Relaxed point defects in Cs2As3 (Fddd)

Each is one defect in a periodic cell, named by the atoms that it adds and removes. Nearby atoms may have rearranged, and its site needn't be the most stable one. Unless it was free, the lattice is the bulk crystal's, which may come from another functional.

As in place of one Cs atom (As37Cs23, charge -2), relaxed in r2SCAN:
60
Lattice="8.3349 0 10.5848 -8.3349 0 10.5848 8.3349 -13.7895 0" pbc="T T T"
As 8.037 -12.642 2.547
As 4.391 -7.948 2.531
As 3.236 -5.852 2.692
As 0.878 -0.929 2.695
Cs 6.198 -10.233 4.963
Cs 6.328 -5.65 5.107
Cs -2.078 -1.173 5.247
Cs 2.077 -3.431 5.335
Cs 10.407 -12.614 5.503
Cs 2.087 -7.931 5.469
As 13.421 -12.871 7.717
As 7.4 -12.314 7.73
As 7.391 -8.176 7.732
As 5.08 -3.215 7.733
As 3.83 -10.265 7.815
As -0.862 -3.682 7.802
As 5.02 -12.343 7.854
As 8.574 -10.248 7.867
As -0.863 -7.836 7.869
As 3.903 -1.138 7.918
As 5.01 -8.185 8.007
As 0.312 -5.752 7.999
As -3.229 -3.678 8.123
As 7.447 -3.207 8.095
Cs 2.096 -12.642 10.301
Cs 10.349 -8.045 10.317
Cs 2.168 -3.346 10.326
Cs 1.993 -8.038 10.548
Cs -6.216 -3.394 10.503
Cs 14.286 -10.506 10.597
Cs 6.171 -5.694 10.645
Cs -1.541 -0.958 10.609
Cs 6.299 -10.327 10.711
Cs 6.084 -1.103 10.772
Cs -1.976 -5.759 10.878
As 1.954 -0.115 11.908
As 3.264 -5.637 12.805
As -0.2 -3.497 12.967
As 9.179 -5.857 13.067
As -5.065 -0.93 13.122
As 4.458 -12.648 13.22
As 0.885 -10.567 13.191
As 3.281 -10.569 13.176
As 9.184 -10.035 13.156
As 11.562 -10.023 13.235
As 8.023 -7.95 13.3
As 4.421 -3.569 13.425
As 3.366 -1.341 13.48
As 0.963 -5.59 13.607
As 0.893 -1.406 13.719
Cs 6.201 -5.753 15.631
Cs -2.093 -1.229 15.567
Cs 10.417 -12.534 15.803
Cs 6.274 -10.328 15.762
Cs 2.174 -8.037 15.861
Cs 2.115 -3.572 16.229
As 0.307 -1.147 18.394
As 7.463 -12.86 18.493
As 3.922 -5.753 18.508
As 5.087 -7.833 18.617

As in place of one Cs atom (As37Cs23, charge -4), loosely relaxed in r2SCAN:
60
Lattice="8.3349 0 10.5848 -8.3349 0 10.5848 8.3349 -13.7895 0" pbc="T T T"
As 7.994 -12.633 2.348
As 4.472 -8.054 2.547
As 0.828 -0.921 2.595
As 3.293 -5.965 2.741
Cs 6.369 -10.409 5.164
Cs 2.055 -3.232 5.247
Cs -1.964 -1.045 5.151
Cs 6.289 -5.802 5.308
Cs 2.131 -8.024 5.533
As 11.241 -11.082 7.709
As 5.076 -12.545 7.88
As 8.748 -10.583 7.936
As 3.957 -10.336 7.884
As 5.082 -8.159 7.92
As 7.465 -8.206 7.907
As -0.816 -7.732 7.944
As 0.348 -5.639 7.888
As -3.231 -3.554 7.917
As -0.837 -3.54 7.885
As 4.965 -3.308 7.857
As 7.431 -3.289 7.897
As 3.675 -1.272 7.9
As 13.125 -12.91 7.97
As 7.459 -12.707 7.95
Cs 2.037 -12.616 10.166
Cs 10.456 -8.178 10.242
Cs 14.368 -10.434 10.427
Cs 2.139 -8.075 10.398
Cs 2.083 -3.46 10.391
Cs 6.291 -5.749 10.539
Cs 10.279 -12.752 10.552
Cs 6.23 -1.223 10.633
Cs 6.267 -10.377 10.65
Cs -2.095 -1.141 10.666
Cs -2.056 -5.701 10.753
As -5.129 -0.93 12.91
As 3.218 -10.586 12.956
As 0.835 -10.564 13.105
As 9.24 -5.981 13.059
As 4.384 -12.658 13.189
As 9.239 -10.13 13.204
As 3.297 -5.609 13.153
As -0.291 -3.53 13.224
As 11.628 -10.131 13.337
As 8.06 -8.059 13.34
As 0.905 -5.623 13.285
As 4.46 -3.504 13.265
As 0.869 -1.435 13.333
As 3.264 -1.419 13.296
Cs 6.306 -5.694 15.649
Cs -2.24 -1.191 15.697
Cs 5.824 -10.466 15.91
Cs 2.095 -8.347 15.951
Cs 10.383 -12.62 16.067
Cs 2.058 -3.547 16.113
As 7.388 -12.984 18.413
As 0.348 -1.207 18.408
As 5.136 -7.738 18.462
As 3.954 -5.659 18.508
Cs 2.007 -3.452 21.009

As in place of one Cs atom (As37Cs23, charge +1, atomic moments summing to 0.4 μB), relaxed in r2SCAN:
60
Lattice="8.3349 0 10.5848 -8.3349 0 10.5848 8.3349 -13.7895 0" pbc="T T T"
As 8.019 -12.516 2.573
As 4.441 -8.078 2.573
As 3.269 -5.998 2.733
As 0.93 -0.585 3.286
As 11.228 -13.768 4.833
Cs 6.199 -10.373 5.128
Cs 6.265 -5.818 5.226
Cs 2.064 -3.605 5.417
Cs -2.18 -1.129 5.393
Cs 2.081 -8.061 5.519
As 3.895 -1.146 7.746
As -0.924 -3.667 7.846
As 7.408 -8.29 7.927
As -0.905 -7.797 7.905
As 7.456 -3.27 7.935
As 5.059 -3.216 7.931
As 13.427 -12.882 7.982
As 5.007 -12.416 8.033
As 7.398 -12.424 8.003
As 8.582 -10.367 7.956
As 3.822 -10.335 7.959
As 5.016 -8.257 7.992
As 0.265 -5.728 8.025
As -3.306 -3.678 8.077
Cs 2.058 -12.597 10.269
Cs 2.092 -3.455 10.346
Cs 10.415 -12.641 10.424
Cs 10.385 -8.068 10.356
Cs 2.072 -7.938 10.417
Cs 10.436 -3.618 10.492
Cs 14.503 -10.305 10.572
Cs -1.954 -1.216 10.593
Cs 6.242 -5.792 10.658
Cs 6.234 -10.29 10.824
Cs -2.091 -5.761 10.844
Cs 6.18 -1.156 10.829
As 0.776 -10.416 13.05
As 3.147 -10.413 13.092
As 9.215 -5.987 13.14
As 0.909 -1.388 13.102
As -5.039 -0.883 13.124
As 9.199 -10.137 13.206
As 11.587 -10.144 13.246
As 0.904 -5.547 13.193
As 4.466 -3.463 13.161
As 8.029 -8.057 13.314
As 3.287 -5.539 13.26
As -0.268 -3.468 13.285
As 3.294 -1.385 13.317
As 4.213 -12.401 13.755
Cs 6.236 -5.735 15.646
Cs -1.931 -1.2 15.637
Cs 10.431 -12.648 15.906
Cs 6.313 -10.279 15.966
Cs 2.082 -8.178 16.008
Cs 2.097 -3.472 16.091
As 3.857 -5.75 18.449
As 7.489 -12.914 18.465
As 5.046 -7.81 18.587
As 0.302 -1.204 18.669

As in place of one Cs atom (As37Cs23, charge -1, atomic moments summing to 0.4 μB), loosely relaxed in r2SCAN:
60
Lattice="8.3349 0 10.5848 -8.3349 0 10.5848 8.3349 -13.7895 0" pbc="T T T"
As 8.037 -12.63 2.541
As 4.387 -7.949 2.535
As 3.238 -5.853 2.703
As 0.886 -0.911 2.711
Cs 6.189 -10.252 4.963
Cs 6.243 -5.686 5.143
Cs 2.082 -3.425 5.328
Cs -2.037 -1.141 5.268
Cs 10.417 -12.618 5.523
Cs 2.086 -7.922 5.464
As 13.436 -12.89 7.745
As 7.391 -12.304 7.718
As 7.385 -8.188 7.714
As 5.086 -3.227 7.75
As 3.817 -10.264 7.803
As -0.871 -3.674 7.821
As 5.015 -12.334 7.88
As 8.576 -10.252 7.886
As -0.866 -7.815 7.895
As 3.909 -1.151 7.939
As 5.006 -8.194 8.019
As 0.312 -5.738 8.028
As 7.467 -3.23 8.038
As -3.247 -3.663 8.092
Cs 2.093 -12.642 10.303
Cs 10.353 -8.062 10.331
Cs 2.162 -3.369 10.316
Cs 2.037 -8.088 10.495
Cs -6.213 -3.394 10.509
Cs 14.281 -10.5 10.595
Cs 6.237 -5.725 10.595
Cs -1.626 -0.948 10.568
Cs 6.3 -10.324 10.724
Cs 6.191 -1.116 10.74
Cs -2.055 -5.744 10.831
As 1.966 -0.135 11.909
As 3.271 -5.603 13.034
As -0.227 -3.477 13.048
As 9.185 -5.876 13.056
As -5.06 -0.912 13.109
As 4.472 -12.638 13.235
As 0.884 -10.556 13.209
As 3.279 -10.569 13.17
As 9.186 -10.02 13.163
As 11.562 -10.024 13.248
As 8.004 -7.95 13.304
As 4.462 -3.501 13.276
As 0.93 -5.576 13.414
As 3.362 -1.333 13.5
As 0.907 -1.398 13.719
Cs 6.254 -5.725 15.648
Cs -2.146 -1.212 15.604
Cs 6.276 -10.329 15.766
Cs 10.412 -12.485 15.856
Cs 2.121 -8.109 15.925
Cs 2.105 -3.606 16.226
As 0.333 -1.169 18.355
As 7.48 -12.886 18.462
As 3.936 -5.756 18.471
As 5.086 -7.842 18.582

As in place of one Cs atom (As37Cs23, charge -3, atomic moments summing to 0.4 μB), loosely relaxed in r2SCAN:
60
Lattice="8.3349 0 10.5848 -8.3349 0 10.5848 8.3349 -13.7895 0" pbc="T T T"
As 8.003 -12.631 2.331
As 4.492 -8.043 2.56
As 0.834 -0.915 2.587
As 3.293 -5.965 2.736
Cs 6.414 -10.428 5.113
Cs 2.04 -3.219 5.233
Cs -1.961 -1.053 5.153
Cs 6.253 -5.817 5.287
Cs 2.124 -8.016 5.523
As 11.121 -11.166 7.505
As 3.945 -10.337 7.759
As 7.542 -8.302 7.816
As 7.411 -3.26 7.831
As 3.706 -1.238 7.838
As 7.482 -12.614 7.874
As 5.077 -12.485 7.931
As 0.356 -5.656 7.891
As -3.254 -3.583 7.925
As -0.859 -3.587 7.875
As 4.989 -3.277 7.93
As 13.138 -12.891 8.038
As 5.131 -8.246 8.015
As -0.814 -7.739 7.96
As 8.766 -10.562 8.178
Cs 2.024 -12.623 10.165
Cs 10.497 -8.154 10.293
Cs 2.133 -8.07 10.411
Cs 2.088 -3.441 10.383
Cs 14.41 -10.399 10.48
Cs 6.324 -5.8 10.518
Cs -2.087 -1.111 10.627
Cs 10.348 -12.787 10.675
Cs 6.257 -10.373 10.742
Cs 6.22 -1.223 10.694
Cs -2.069 -5.708 10.771
As 3.216 -10.602 12.939
As -5.124 -0.929 12.892
As 9.243 -5.992 13.049
As 0.838 -10.561 13.088
As 3.292 -5.59 13.126
As 4.393 -12.663 13.173
As 9.247 -10.121 13.21
As -0.286 -3.521 13.215
As 11.636 -10.111 13.347
As 8.05 -8.06 13.322
As 0.904 -5.606 13.304
As 4.467 -3.505 13.28
As 0.872 -1.434 13.324
As 3.267 -1.433 13.269
Cs 6.301 -5.722 15.648
Cs -2.271 -1.164 15.651
Cs 5.779 -10.481 15.919
Cs 10.372 -12.637 16.001
Cs 2.098 -8.375 15.956
Cs 2.057 -3.537 16.113
As 7.323 -12.927 18.391
As 5.134 -7.734 18.469
As 3.922 -5.676 18.517
As 0.271 -1.171 18.469
Cs 2.017 -3.446 21.018

One Cs vacancy (As72Cs47, charge -1), relaxed in r2SCAN:
119
Lattice="0 -13.7895 10.5848 0 -13.7895 -10.5848 16.6698 -9.193 0" pbc="T T T"
As 11.612 -19.312 -8.005
As 8.04 -17.239 -7.975
As 3.277 -14.719 -7.961
As 16.375 -21.831 -7.928
As 9.224 -19.314 -7.932
As 0.887 -14.716 -7.898
Cs 14.546 -19.502 -5.528
Cs 6.291 -14.975 -5.527
Cs 14.584 -24.126 -5.336
Cs 6.247 -19.542 -5.346
Cs 10.407 -21.824 -5.244
Cs 2.092 -17.238 -5.238
Cs 10.428 -12.648 -5.243
Cs 2.076 -8.044 -5.238
Cs 10.409 -26.427 -5.078
Cs 2.085 -21.765 -5.068
Cs 10.417 -17.238 -5.077
Cs 2.083 -12.641 -5.025
As 13.392 -30.788 -2.672
As 15.779 -26.636 -2.666
As 5.054 -26.208 -2.694
As 3.87 -24.131 -2.651
As 8.63 -24.136 -2.653
As 7.447 -22.058 -2.677
As 13.356 -21.589 -2.726
As 15.741 -21.57 -2.711
As 12.168 -19.512 -2.653
As 15.748 -17.43 -2.734
As 5.087 -17.046 -2.734
As 3.913 -14.97 -2.7
As 8.667 -14.964 -2.652
As 5.094 -12.906 -2.713
As 7.479 -12.887 -2.723
As 13.389 -12.416 -2.678
As 0.253 -10.313 -2.7
As 12.206 -10.338 -2.652
As 5.057 -7.838 -2.668
As 15.782 -30.786 -2.603
As 12.21 -28.709 -2.643
As 13.39 -26.63 -2.594
As 7.446 -26.213 -2.62
As 5.056 -22.057 -2.612
As 0.295 -19.515 -2.624
As 13.356 -17.428 -2.601
As 7.479 -17.049 -2.597
As 15.779 -12.417 -2.611
As 7.446 -7.846 -2.593
As 3.872 -5.766 -2.622
Cs 10.418 -31.026 -0.261
Cs 2.085 -26.429 -0.223
Cs 10.439 -21.833 -0.233
Cs 2.106 -17.125 -0.206
Cs 10.397 -12.639 -0.232
Cs 2.063 -8.153 -0.206
Cs 10.462 -26.395 -0.057
Cs 10.418 -17.236 -0.063
Cs 10.374 -8.078 -0.056
Cs 14.595 -33.32 0.033
Cs 6.242 -28.732 0.033
Cs 14.83 -23.996 0.04
Cs 2.088 -21.804 -0.039
Cs 6.242 -19.5 0.042
Cs 14.593 -14.973 0.042
Cs 6.006 -10.475 0.04
Cs 2.078 -3.476 -0.039
Cs 14.596 -28.696 0.239
Cs 6.256 -24.133 0.222
Cs 14.654 -19.563 0.192
Cs 6.18 -14.914 0.194
Cs 14.58 -10.343 0.223
Cs 6.242 -5.781 0.24
As 12.795 -31.023 2.611
As 9.222 -28.95 2.577
As 0.891 -24.352 2.622
As 11.635 -23.906 2.602
As 8.052 -21.831 2.633
As 12.812 -21.827 2.638
As 9.236 -19.754 2.606
As 3.296 -19.349 2.575
As 11.601 -14.718 2.608
As 8.023 -12.645 2.639
As 12.785 -12.64 2.634
As 9.201 -10.566 2.602
As 0.869 -5.929 2.58
As 11.611 -28.949 2.654
As 16.396 -26.453 2.673
As 4.462 -26.433 2.657
As 3.281 -24.355 2.69
As 9.243 -23.905 2.674
As 11.627 -19.752 2.675
As 0.897 -19.349 2.69
As 4.48 -17.271 2.706
As 16.355 -17.201 2.699
As 0.921 -15.198 2.716
As 3.298 -15.2 2.718
As 9.21 -14.72 2.674
As 11.594 -10.567 2.676
As 0.866 -10.08 2.724
As 3.244 -10.083 2.707
As 4.44 -8.02 2.677
As 3.268 -5.932 2.684
Cs 14.595 -24.133 5.066
Cs 6.247 -19.557 5.082
Cs 14.59 -14.917 5.081
Cs 6.243 -10.341 5.067
Cs 14.588 -28.721 5.24
Cs 6.254 -24.14 5.249
Cs 14.597 -19.524 5.232
Cs 6.24 -14.949 5.233
Cs 10.419 -17.236 5.334
Cs 2.084 -12.64 5.275
Cs 10.427 -21.836 5.506
Cs 2.076 -17.303 5.518
As 15.783 -22.055 7.894
As 8.628 -19.556 7.942
As 7.446 -17.477 7.915
As 0.296 -14.939 7.933
As 13.391 -22.05 7.965
As 5.056 -17.478 7.981
